Relaxed structures from a DFT study of these cases:
- a 2-atom Cu cluster on Rh(111)
- a single Cu adatom on Rh(111)
- a 3-atom Cu cluster on Rh(111)
- a 4-atom Cu cluster on Rh(111)
- a 5-atom Cu cluster on Rh(111)
- a 6-atom Cu cluster on Rh(111)

They can include metastable forms and reference structures, such as a clean host or a free molecule. Learned potentials proposed many of the starting structures, and made any amorphous part.

A slab (Cu6Rh64, net moment 1.4 μB), relaxed in r2SCAN+rVV10 with the first 32 atoms held:
70
Lattice="10.7147 0 0 5.3573 9.2792 0 0 0 25.1" pbc="T T F"
Rh 1.339 0.774 2
Rh 4.019 0.774 2
Rh 6.696 0.774 2
Rh 9.376 0.774 2
Rh 2.679 3.093 2
Rh 5.357 3.093 2
Rh 8.036 3.093 2
Rh 10.715 3.093 2
Rh 4.019 5.412 2
Rh 6.696 5.412 2
Rh 9.376 5.412 2
Rh 12.054 5.412 2
Rh 5.357 7.732 2
Rh 8.036 7.732 2
Rh 10.715 7.732 2
Rh 13.393 7.732 2
Rh 2.679 1.546 4.187
Rh 5.357 1.546 4.187
Rh 8.036 1.546 4.187
Rh 10.715 1.546 4.187
Rh 4.019 3.866 4.187
Rh 6.696 3.866 4.187
Rh 9.376 3.866 4.187
Rh 12.054 3.866 4.187
Rh 5.357 6.186 4.187
Rh 8.036 6.186 4.187
Rh 10.715 6.186 4.187
Rh 13.393 6.186 4.187
Rh 6.696 8.506 4.187
Rh 9.376 8.506 4.187
Rh 12.054 8.506 4.187
Rh 14.733 8.506 4.187
Rh 0.002 -0.001 6.333
Rh 4.019 2.321 6.349
Rh 9.376 2.322 6.333
Rh 2.68 4.64 6.349
Rh 8.035 4.641 6.349
Rh 10.712 4.647 6.341
Rh 6.697 6.957 6.349
Rh 12.05 6.956 6.343
Rh 8.041 9.273 6.341
Rh 10.71 9.277 6.343
Rh 13.389 9.276 6.338
Rh 6.703 2.317 6.359
Rh 12.047 2.316 6.354
Rh 5.359 4.64 6.353
Rh 9.369 6.956 6.358
Rh 14.734 6.965 6.359
Rh 9.37 0.77 8.428
Rh 1.375 0.799 8.505
Rh 4.025 0.77 8.507
Rh 6.68 0.766 8.537
Rh 2.692 3.1 8.512
Rh 5.349 3.09 8.515
Rh 7.993 3.101 8.524
Rh 10.754 3.111 8.505
Rh 4.011 5.407 8.515
Rh 6.699 5.414 8.52
Rh 9.374 5.417 8.542
Rh 12.054 5.42 8.507
Rh 5.343 7.691 8.524
Rh 8.039 7.729 8.542
Rh 10.716 7.733 8.508
Rh 13.379 7.722 8.537
Cu 8.166 1.525 10.523
Cu 10.718 1.548 10.502
Cu 9.401 3.675 10.512
Cu 6.545 8.624 10.512
Cu 14.779 8.629 10.523
Cu 9.521 0.857 12.356

A slab (Cu6Rh64), relaxed in RPBE with the first 32 atoms held:
70
Lattice="10.9002 0 0 5.4501 9.4399 0 0 0 25.5347" pbc="T T F"
Rh 1.362 0.787 2.035
Rh 4.088 0.787 2.035
Rh 6.812 0.787 2.035
Rh 9.538 0.787 2.035
Rh 2.725 3.147 2.035
Rh 5.45 3.147 2.035
Rh 8.175 3.147 2.035
Rh 10.9 3.147 2.035
Rh 4.088 5.506 2.035
Rh 6.812 5.506 2.035
Rh 9.538 5.506 2.035
Rh 12.262 5.506 2.035
Rh 5.45 7.866 2.035
Rh 8.175 7.866 2.035
Rh 10.9 7.866 2.035
Rh 13.625 7.866 2.035
Rh 2.725 1.573 4.259
Rh 5.45 1.573 4.259
Rh 8.175 1.573 4.259
Rh 10.9 1.573 4.259
Rh 4.088 3.933 4.259
Rh 6.812 3.933 4.259
Rh 9.538 3.933 4.259
Rh 12.262 3.933 4.259
Rh 5.45 6.293 4.259
Rh 8.175 6.293 4.259
Rh 10.9 6.293 4.259
Rh 13.625 6.293 4.259
Rh 6.812 8.653 4.259
Rh 9.538 8.653 4.259
Rh 12.262 8.653 4.259
Rh 14.988 8.653 4.259
Rh 0.001 0.001 6.441
Rh 4.088 2.36 6.445
Rh 9.539 2.36 6.441
Rh 2.726 4.72 6.445
Rh 5.452 4.721 6.449
Rh 10.897 4.725 6.445
Rh 12.26 7.078 6.442
Rh 8.178 9.435 6.445
Rh 10.897 9.438 6.442
Rh 13.623 9.439 6.442
Rh 6.821 2.358 6.462
Rh 12.253 2.354 6.461
Rh 8.175 4.719 6.451
Rh 6.812 7.08 6.451
Rh 9.531 7.076 6.459
Rh 14.991 7.088 6.462
Rh 4.096 0.784 8.635
Rh 9.529 0.782 8.58
Rh 5.439 3.145 8.643
Rh 2.741 3.156 8.64
Rh 4.081 5.498 8.643
Rh 6.813 5.506 8.648
Rh 12.265 5.515 8.635
Rh 10.902 7.868 8.636
Rh 1.399 0.813 8.653
Rh 6.795 0.78 8.671
Rh 8.131 3.156 8.668
Rh 10.941 3.165 8.653
Rh 9.536 5.513 8.672
Rh 5.436 7.824 8.668
Rh 8.18 7.862 8.672
Rh 13.611 7.854 8.671
Cu 8.294 1.555 10.732
Cu 10.903 1.575 10.717
Cu 9.562 3.769 10.711
Cu 6.683 8.756 10.711
Cu 15.032 8.765 10.732
Cu 9.669 0.862 12.642
